Relaxed surfaces of Pt12Si5 (P4/n)

Miller indices refer to the conventional cell with roughly a = 13.6 Å, c = 5.6 Å. A slab's termination, or an adsorbate's site, needn't be the most stable one. Unless it was free, the lattice is the bulk crystal's, which may come from another functional.

A (100) slab with H added as an adsorbate (1 H, 96 Pt and 40 Si atoms), relaxed in r2SCAN with the first 68 atoms held:
137
Lattice="11.1229 0 0 0 13.4615 0 0 0 26.6952" pbc="T T F"
Pt 3.255 5.923 6.09
Pt 8.817 5.923 6.09
Pt 5.465 12.568 6.179
Pt 11.027 12.568 6.179
Si 5.56 5.089 6.358
Si 11.121 5.089 6.358
Si 3.175 11.798 6.474
Si 8.736 11.798 6.474
Pt 4.27 3.1 6.594
Pt 9.832 3.1 6.594
Pt 1.548 3.269 6.563
Pt 7.11 3.269 6.563
Pt 0.58 7.354 6.555
Pt 6.141 7.354 6.555
Pt 1.591 10.006 6.641
Pt 7.153 10.006 6.641
Pt 2.574 0.601 6.666
Pt 8.135 0.601 6.666
Pt 4.436 9.775 6.709
Pt 9.997 9.775 6.709
Si 0.269 1.286 6.9
Si 5.83 1.286 6.9
Si 2.853 8.007 7.019
Si 8.415 8.007 7.019
Pt 1.549 5.408 8.329
Pt 7.11 5.408 8.329
Pt 1.6 12.132 8.439
Pt 7.162 12.132 8.439
Pt 4.305 5.338 8.47
Pt 9.866 5.338 8.47
Si 2.918 3.325 8.616
Si 8.479 3.325 8.616
Pt 4.409 12.041 8.595
Pt 9.97 12.041 8.595
Si 0.26 10.018 8.7
Si 5.821 10.018 8.7
Pt 4.396 1.366 8.823
Pt 9.957 1.366 8.823
Pt 4.337 8.113 8.982
Pt 9.899 8.113 8.982
Pt 1.588 1.433 9.217
Pt 7.149 1.433 9.217
Pt 1.581 7.982 9.292
Pt 7.143 7.982 9.292
Si 0.218 5.98 10.237
Si 5.78 5.98 10.237
Si 2.843 12.431 10.418
Si 8.404 12.431 10.418
Pt 4.367 3.583 10.598
Pt 9.928 3.583 10.598
Pt 1.596 3.905 10.676
Pt 7.157 3.905 10.676
Pt 1.496 10.34 10.769
Pt 7.057 10.34 10.769
Pt 0.315 12.955 10.849
Pt 5.876 12.955 10.849
Pt 4.297 10.55 10.902
Pt 9.858 10.55 10.902
Pt 3.34 6.148 10.997
Pt 8.902 6.148 10.997
Si 0.266 1.855 11.247
Si 5.828 1.855 11.247
Si 2.995 8.525 11.242
Si 8.557 8.525 11.242
Pt 3.354 1.049 11.389
Pt 8.915 1.049 11.389
Pt 5.461 8.033 11.605
Pt 11.023 8.033 11.605
Pt 0.109 5.428 12.579
Pt 5.651 5.427 12.595
Pt 2.212 12.41 12.804
Pt 7.775 12.413 12.805
Si 8.127 4.937 12.949
Si 5.302 11.612 12.946
Si 10.863 11.601 12.944
Si 2.573 4.936 12.966
Pt 2.24 7.311 13.204
Pt 7.775 7.314 13.193
Pt 5.246 0.516 13.345
Pt 10.808 0.498 13.343
Pt 1.271 2.905 13.29
Pt 6.829 2.913 13.295
Pt 4.072 3.132 13.431
Pt 9.631 3.12 13.414
Pt 3.973 9.557 13.524
Pt 9.533 9.552 13.511
Pt 1.202 9.875 13.6
Pt 6.76 9.878 13.59
Si 2.729 1.028 13.776
Si 8.285 1.032 13.772
Si 5.335 7.474 13.969
Si 10.928 7.482 13.956
Pt 9.55 5.483 14.888
Pt 4.006 5.466 14.963
Pt 3.988 12.031 14.975
Pt 9.551 12.017 14.981
Pt 1.226 5.349 15.195
Pt 6.798 5.359 15.202
Pt 1.18 12.094 15.374
Pt 6.74 12.094 15.366
Si 5.33 3.445 15.498
Si 10.87 3.437 15.477
Pt 1.163 1.413 15.596
Pt 6.726 1.412 15.6
Si 2.661 10.134 15.582
Si 8.207 10.132 15.57
Pt 9.533 1.327 15.747
Pt 1.277 8.129 15.728
Pt 6.823 8.123 15.72
Pt 3.972 1.339 15.757
Pt 4.032 8.02 15.897
Pt 9.589 8.055 15.852
Si 2.698 5.464 17.152
Si 8.279 5.467 17.154
Si 5.311 12.182 17.295
Si 10.865 12.183 17.297
Pt 3.977 3.463 17.548
Pt 9.539 3.467 17.536
Pt 1.129 3.692 17.472
Pt 6.699 3.69 17.489
Pt 3.001 12.867 17.522
Pt 8.555 12.866 17.522
Pt 10.553 6.111 17.637
Pt 4.031 10.198 17.615
Pt 9.584 10.198 17.618
Pt 1.3 10.368 17.602
Pt 6.861 10.366 17.6
Si 2.391 1.671 17.715
Si 7.96 1.673 17.712
Si 0.001 8.379 17.829
Si 5.588 8.369 17.847
Pt 4.915 6.116 17.895
Pt 0.096 0.904 18.013
Pt 5.661 0.903 18.015
Pt 2.282 7.531 18.119
Pt 7.918 7.556 18.093
H 5.042 5.682 19.392

A (100) slab with H added as an adsorbate (1 H, 96 Pt and 40 Si atoms), relaxed in r2SCAN with the first 68 atoms held:
137
Lattice="11.1229 0 0 0 13.4615 0 0 0 26.6952" pbc="T T F"
Pt 3.255 5.923 6.09
Pt 8.817 5.923 6.09
Pt 5.465 12.568 6.179
Pt 11.027 12.568 6.179
Si 5.56 5.089 6.358
Si 11.121 5.089 6.358
Si 3.175 11.798 6.474
Si 8.736 11.798 6.474
Pt 4.27 3.1 6.594
Pt 9.832 3.1 6.594
Pt 1.548 3.269 6.563
Pt 7.11 3.269 6.563
Pt 0.58 7.354 6.555
Pt 6.141 7.354 6.555
Pt 1.591 10.006 6.641
Pt 7.153 10.006 6.641
Pt 2.574 0.601 6.666
Pt 8.135 0.601 6.666
Pt 4.436 9.775 6.709
Pt 9.997 9.775 6.709
Si 0.269 1.286 6.9
Si 5.83 1.286 6.9
Si 2.853 8.007 7.019
Si 8.415 8.007 7.019
Pt 1.549 5.408 8.329
Pt 7.11 5.408 8.329
Pt 1.6 12.132 8.439
Pt 7.162 12.132 8.439
Pt 4.305 5.338 8.47
Pt 9.866 5.338 8.47
Si 2.918 3.325 8.616
Si 8.479 3.325 8.616
Pt 4.409 12.041 8.595
Pt 9.97 12.041 8.595
Si 0.26 10.018 8.7
Si 5.821 10.018 8.7
Pt 4.396 1.366 8.823
Pt 9.957 1.366 8.823
Pt 4.337 8.113 8.982
Pt 9.899 8.113 8.982
Pt 1.588 1.433 9.217
Pt 7.149 1.433 9.217
Pt 1.581 7.982 9.292
Pt 7.143 7.982 9.292
Si 0.218 5.98 10.237
Si 5.78 5.98 10.237
Si 2.843 12.431 10.418
Si 8.404 12.431 10.418
Pt 4.367 3.583 10.598
Pt 9.928 3.583 10.598
Pt 1.596 3.905 10.676
Pt 7.157 3.905 10.676
Pt 1.496 10.34 10.769
Pt 7.057 10.34 10.769
Pt 0.315 12.955 10.849
Pt 5.876 12.955 10.849
Pt 4.297 10.55 10.902
Pt 9.858 10.55 10.902
Pt 3.34 6.148 10.997
Pt 8.902 6.148 10.997
Si 0.266 1.855 11.247
Si 5.828 1.855 11.247
Si 2.995 8.525 11.242
Si 8.557 8.525 11.242
Pt 3.354 1.049 11.389
Pt 8.915 1.049 11.389
Pt 5.461 8.033 11.605
Pt 11.023 8.033 11.605
Pt 0.113 5.426 12.582
Pt 5.665 5.427 12.591
Pt 2.217 12.408 12.801
Pt 7.775 12.409 12.8
Si 8.132 4.935 12.947
Si 10.865 11.605 12.946
Si 2.571 4.931 12.95
Si 5.297 11.611 12.95
Pt 2.232 7.311 13.203
Pt 7.784 7.316 13.197
Pt 10.808 0.503 13.342
Pt 1.282 2.897 13.285
Pt 6.843 2.897 13.279
Pt 5.25 0.513 13.358
Pt 4.081 3.131 13.426
Pt 9.641 3.125 13.416
Pt 3.974 9.556 13.532
Pt 9.534 9.558 13.517
Pt 1.202 9.874 13.594
Pt 6.761 9.881 13.592
Si 2.75 1.022 13.784
Si 8.292 1.024 13.778
Si 5.344 7.484 13.964
Si 10.914 7.488 13.959
Pt 3.994 5.489 14.914
Pt 9.557 5.493 14.887
Pt 3.978 12.046 14.986
Pt 9.542 12.03 14.981
Pt 1.232 5.358 15.2
Pt 6.805 5.351 15.197
Pt 1.168 12.101 15.362
Pt 6.734 12.119 15.359
Si 10.887 3.441 15.473
Si 5.324 3.463 15.5
Pt 1.174 1.413 15.595
Pt 6.732 1.447 15.611
Si 2.649 10.143 15.573
Si 8.202 10.145 15.571
Pt 9.541 1.339 15.748
Pt 1.264 8.134 15.729
Pt 6.821 8.133 15.722
Pt 3.982 1.39 15.775
Pt 4.028 8.045 15.897
Pt 9.575 8.062 15.868
Si 8.3 5.479 17.146
Si 2.703 5.479 17.154
Si 5.299 12.215 17.282
Si 10.864 12.195 17.292
Pt 9.552 3.478 17.533
Pt 1.138 3.707 17.477
Pt 6.722 3.701 17.528
Pt 2.983 12.89 17.512
Pt 8.554 12.876 17.527
Pt 3.981 3.473 17.626
Pt 10.561 6.129 17.638
Pt 4.02 10.232 17.613
Pt 9.581 10.214 17.618
Pt 1.298 10.381 17.597
Pt 6.861 10.4 17.595
Si 2.384 1.687 17.721
Si 7.982 1.678 17.729
Pt 4.945 6.155 17.765
Si 0 8.397 17.835
Si 5.571 8.42 17.843
Pt 0.09 0.915 18.015
Pt 5.687 0.914 18.027
Pt 2.288 7.544 18.117
Pt 7.847 7.54 18.104
H 5.336 4.573 18.535

A (100) slab with O added as an adsorbate (1 O, 96 Pt and 40 Si atoms), relaxed in r2SCAN with the first 68 atoms held:
137
Lattice="11.1229 0 0 0 13.4615 0 0 0 26.6952" pbc="T T F"
Pt 3.255 5.923 6.09
Pt 8.817 5.923 6.09
Pt 5.465 12.568 6.179
Pt 11.027 12.568 6.179
Si 5.56 5.089 6.358
Si 11.121 5.089 6.358
Si 3.175 11.798 6.474
Si 8.736 11.798 6.474
Pt 4.27 3.1 6.594
Pt 9.832 3.1 6.594
Pt 1.548 3.269 6.563
Pt 7.11 3.269 6.563
Pt 0.58 7.354 6.555
Pt 6.141 7.354 6.555
Pt 1.591 10.006 6.641
Pt 7.153 10.006 6.641
Pt 2.574 0.601 6.666
Pt 8.135 0.601 6.666
Pt 4.436 9.775 6.709
Pt 9.997 9.775 6.709
Si 0.269 1.286 6.9
Si 5.83 1.286 6.9
Si 2.853 8.007 7.019
Si 8.415 8.007 7.019
Pt 1.549 5.408 8.329
Pt 7.11 5.408 8.329
Pt 1.6 12.132 8.439
Pt 7.162 12.132 8.439
Pt 4.305 5.338 8.47
Pt 9.866 5.338 8.47
Si 2.918 3.325 8.616
Si 8.479 3.325 8.616
Pt 4.409 12.041 8.595
Pt 9.97 12.041 8.595
Si 0.26 10.018 8.7
Si 5.821 10.018 8.7
Pt 4.396 1.366 8.823
Pt 9.957 1.366 8.823
Pt 4.337 8.113 8.982
Pt 9.899 8.113 8.982
Pt 1.588 1.433 9.217
Pt 7.149 1.433 9.217
Pt 1.581 7.982 9.292
Pt 7.143 7.982 9.292
Si 0.218 5.98 10.237
Si 5.78 5.98 10.237
Si 2.843 12.431 10.418
Si 8.404 12.431 10.418
Pt 4.367 3.583 10.598
Pt 9.928 3.583 10.598
Pt 1.596 3.905 10.676
Pt 7.157 3.905 10.676
Pt 1.496 10.34 10.769
Pt 7.057 10.34 10.769
Pt 0.315 12.955 10.849
Pt 5.876 12.955 10.849
Pt 4.297 10.55 10.902
Pt 9.858 10.55 10.902
Pt 3.34 6.148 10.997
Pt 8.902 6.148 10.997
Si 0.266 1.855 11.247
Si 5.828 1.855 11.247
Si 2.995 8.525 11.242
Si 8.557 8.525 11.242
Pt 3.354 1.049 11.389
Pt 8.915 1.049 11.389
Pt 5.461 8.033 11.605
Pt 11.023 8.033 11.605
Pt 0.111 5.417 12.582
Pt 5.693 5.432 12.589
Pt 2.202 12.408 12.794
Pt 7.793 12.399 12.79
Si 2.574 4.923 12.94
Si 8.136 4.926 12.947
Si 5.306 11.601 12.967
Si 10.842 11.597 12.963
Pt 2.222 7.307 13.196
Pt 7.787 7.305 13.237
Pt 5.24 0.499 13.342
Pt 1.281 2.883 13.28
Pt 6.837 2.91 13.298
Pt 10.795 0.479 13.356
Pt 4.081 3.119 13.428
Pt 9.64 3.106 13.418
Pt 3.955 9.577 13.503
Pt 9.513 9.565 13.491
Pt 6.738 9.833 13.621
Pt 1.187 9.865 13.584
Si 2.75 1.013 13.781
Si 8.292 1.019 13.778
Si 10.915 7.48 13.932
Si 5.424 7.531 14.005
Pt 4.003 5.503 14.846
Pt 9.564 5.466 14.883
Pt 3.931 12.031 14.992
Pt 9.503 12.006 15.009
Pt 1.259 5.321 15.196
Pt 6.805 5.393 15.252
Pt 6.679 12.107 15.291
Pt 1.131 12.073 15.351
Si 10.889 3.421 15.476
Si 5.332 3.46 15.487
Pt 1.177 1.398 15.592
Pt 6.733 1.414 15.591
Si 2.626 10.123 15.583
Si 8.139 10.119 15.578
Pt 1.234 8.117 15.718
Pt 3.982 1.331 15.773
Pt 9.545 1.325 15.761
Pt 3.995 8.083 15.827
Pt 9.553 8.068 15.794
Pt 6.792 8.102 15.94
Si 2.679 5.457 17.186
Si 8.387 5.458 17.153
Si 5.204 12.187 17.242
Si 10.862 12.199 17.301
Pt 1.167 3.646 17.464
Pt 6.731 3.718 17.475
Pt 4.922 6.131 17.481
Pt 10.764 6.057 17.549
Pt 2.909 12.823 17.538
Pt 8.527 12.878 17.539
Pt 4.013 3.467 17.555
Pt 9.574 3.451 17.56
Pt 9.558 10.236 17.559
Pt 1.269 10.338 17.598
Pt 6.826 10.509 17.591
Si 2.444 1.648 17.717
Si 7.962 1.691 17.701
Pt 4.007 10.142 17.681
Si 11.031 8.364 17.832
Pt 0.139 0.9 18.02
Pt 5.691 0.876 18.002
Si 5.609 8.404 18.034
Pt 2.287 7.564 18.087
Pt 8.46 7.472 18.253
O 6.618 7.88 19.196

A (100) slab (96 Pt and 40 Si atoms), relaxed in r2SCAN with the first 68 atoms held:
136
Lattice="11.1229 0 0 0 13.4615 0 0 0 26.6952" pbc="T T F"
Pt 3.255 5.923 6.09
Pt 8.817 5.923 6.09
Pt 5.465 12.568 6.179
Pt 11.027 12.568 6.179
Si 5.56 5.089 6.358
Si 11.121 5.089 6.358
Si 3.175 11.798 6.474
Si 8.736 11.798 6.474
Pt 4.27 3.1 6.594
Pt 9.832 3.1 6.594
Pt 1.548 3.269 6.563
Pt 7.11 3.269 6.563
Pt 0.58 7.354 6.555
Pt 6.141 7.354 6.555
Pt 1.591 10.006 6.641
Pt 7.153 10.006 6.641
Pt 2.574 0.601 6.666
Pt 8.135 0.601 6.666
Pt 4.436 9.775 6.709
Pt 9.997 9.775 6.709
Si 0.269 1.286 6.9
Si 5.83 1.286 6.9
Si 2.853 8.007 7.019
Si 8.415 8.007 7.019
Pt 1.549 5.408 8.329
Pt 7.11 5.408 8.329
Pt 1.6 12.132 8.439
Pt 7.162 12.132 8.439
Pt 4.305 5.338 8.47
Pt 9.866 5.338 8.47
Si 2.918 3.325 8.616
Si 8.479 3.325 8.616
Pt 4.409 12.041 8.595
Pt 9.97 12.041 8.595
Si 0.26 10.018 8.7
Si 5.821 10.018 8.7
Pt 4.396 1.366 8.823
Pt 9.957 1.366 8.823
Pt 4.337 8.113 8.982
Pt 9.899 8.113 8.982
Pt 1.588 1.433 9.217
Pt 7.149 1.433 9.217
Pt 1.581 7.982 9.292
Pt 7.143 7.982 9.292
Si 0.218 5.98 10.237
Si 5.78 5.98 10.237
Si 2.843 12.431 10.418
Si 8.404 12.431 10.418
Pt 4.367 3.583 10.598
Pt 9.928 3.583 10.598
Pt 1.596 3.905 10.676
Pt 7.157 3.905 10.676
Pt 1.496 10.34 10.769
Pt 7.057 10.34 10.769
Pt 0.315 12.955 10.849
Pt 5.876 12.955 10.849
Pt 4.297 10.55 10.902
Pt 9.858 10.55 10.902
Pt 3.34 6.148 10.997
Pt 8.902 6.148 10.997
Si 0.266 1.855 11.247
Si 5.828 1.855 11.247
Si 2.995 8.525 11.242
Si 8.557 8.525 11.242
Pt 3.354 1.049 11.389
Pt 8.915 1.049 11.389
Pt 5.461 8.033 11.605
Pt 11.023 8.033 11.605
Pt 0.111 5.426 12.589
Pt 5.67 5.426 12.588
Pt 2.214 12.41 12.804
Pt 7.776 12.412 12.806
Si 5.302 11.606 12.943
Si 10.863 11.605 12.943
Si 2.57 4.933 12.953
Si 8.133 4.935 12.955
Pt 2.227 7.314 13.199
Pt 7.786 7.315 13.197
Pt 5.25 0.506 13.346
Pt 10.809 0.504 13.347
Pt 1.274 2.903 13.287
Pt 6.836 2.905 13.288
Pt 4.075 3.123 13.423
Pt 9.637 3.123 13.422
Pt 3.975 9.555 13.518
Pt 9.536 9.556 13.516
Pt 1.204 9.879 13.598
Pt 6.764 9.881 13.597
Si 2.729 1.027 13.777
Si 8.289 1.03 13.777
Si 5.357 7.483 13.958
Si 10.92 7.483 13.957
Pt 3.99 5.487 14.896
Pt 9.553 5.485 14.898
Pt 3.988 12.029 14.977
Pt 9.55 12.027 14.981
Pt 1.233 5.354 15.218
Pt 6.794 5.355 15.214
Pt 1.18 12.098 15.373
Pt 6.74 12.101 15.374
Si 5.312 3.447 15.492
Si 10.875 3.445 15.491
Pt 1.163 1.419 15.6
Pt 6.724 1.423 15.601
Si 2.657 10.14 15.58
Si 8.215 10.139 15.576
Pt 1.274 8.13 15.728
Pt 6.836 8.127 15.726
Pt 3.972 1.335 15.753
Pt 9.534 1.337 15.754
Pt 4.029 8.056 15.867
Pt 9.59 8.057 15.861
Si 2.723 5.454 17.175
Si 8.283 5.461 17.173
Si 5.31 12.182 17.299
Si 10.87 12.186 17.298
Pt 1.14 3.687 17.483
Pt 6.702 3.694 17.484
Pt 3.004 12.864 17.525
Pt 8.56 12.867 17.525
Pt 3.987 3.458 17.557
Pt 9.546 3.462 17.555
Pt 4.988 6.112 17.645
Pt 10.556 6.114 17.637
Pt 4.029 10.198 17.629
Pt 9.592 10.2 17.624
Pt 1.305 10.371 17.605
Pt 6.868 10.367 17.602
Si 2.398 1.666 17.719
Si 7.959 1.67 17.719
Si 0.015 8.379 17.835
Si 5.579 8.377 17.836
Pt 0.101 0.905 18.02
Pt 5.665 0.902 18.019
Pt 2.318 7.538 18.106
Pt 7.885 7.545 18.105
